Relaxed surfaces of CaPd2Sb (Pnma)

Miller indices refer to the conventional cell with roughly a = 7.6 Å, b = 7.3 Å, c = 6.2 Å. A slab's termination, or an adsorbate's site, needn't be the most stable one. Unless it was free, the lattice is the bulk crystal's, which may come from another functional.

A (101) slab with NH3 added as an adsorbate (8 Ca, 3 H, 1 N, 16 Pd and 8 Sb atoms), relaxed in r2SCAN with the first 16 atoms held:
36
Lattice="7.2038 0 0 0 9.7847 0 0 0 23.2583" pbc="T T F"
Ca 5.403 8.07 6.406
Sb 1.801 6.642 6.592
Ca 1.801 3.358 6.676
Pd 4.048 1 6.954
Pd 6.757 1 6.954
Sb 5.403 3.216 7.596
Pd 3.948 5.44 7.647
Pd 6.858 5.44 7.647
Sb 1.801 0.499 8.107
Pd 0.369 8.136 8.474
Pd 3.233 8.136 8.474
Pd 0.369 2.677 9.179
Pd 3.233 2.677 9.179
Sb 5.403 6.94 9.362
Ca 5.403 0.481 9.503
Ca 1.801 5.644 9.721
Ca 5.433 4.155 10.895
Ca 1.835 9.318 11.193
Sb 1.773 2.833 11.383
Pd 3.944 7.091 11.561
Pd 6.844 7.12 11.561
Pd 4.012 1.809 12.287
Pd 6.849 1.774 12.475
Sb 5.384 9.38 12.597
Pd 0.332 4.457 13.034
Pd 3.231 4.468 12.97
Sb 1.779 6.662 13.183
Pd 0.448 8.898 13.738
Pd 3.174 8.84 13.794
Ca 5.398 6.546 14.035
Sb 5.356 3.343 14.124
Ca 1.939 1.815 14.417
H 7 2.222 16.341
H 0.327 0.688 16.454
N 0.63 1.659 16.515
H 0.925 1.826 17.47

A (101) slab (8 Ca, 16 Pd and 8 Sb atoms), relaxed in r2SCAN with the first 16 atoms held:
32
Lattice="7.2038 0 0 0 9.7847 0 0 0 23.2583" pbc="T T F"
Ca 5.403 8.07 6.406
Sb 1.801 6.642 6.592
Ca 1.801 3.358 6.676
Pd 4.048 1 6.954
Pd 6.757 1 6.954
Sb 5.403 3.216 7.596
Pd 3.948 5.44 7.647
Pd 6.858 5.44 7.647
Sb 1.801 0.499 8.107
Pd 0.369 8.136 8.474
Pd 3.233 8.136 8.474
Pd 0.369 2.677 9.179
Pd 3.233 2.677 9.179
Sb 5.403 6.94 9.362
Ca 5.403 0.481 9.503
Ca 1.801 5.644 9.721
Ca 5.399 4.146 10.905
Ca 1.808 9.3 11.188
Sb 1.798 2.83 11.379
Pd 3.954 7.074 11.572
Pd 6.847 7.072 11.576
Pd 3.974 1.763 12.397
Pd 6.83 1.764 12.399
Sb 5.403 9.352 12.579
Pd 0.346 4.444 13.017
Pd 3.248 4.437 13.021
Sb 1.802 6.649 13.19
Pd 0.446 8.876 13.749
Pd 3.164 8.877 13.755
Sb 5.403 3.308 14.136
Ca 5.395 6.527 14.061
Ca 1.796 1.762 14.361
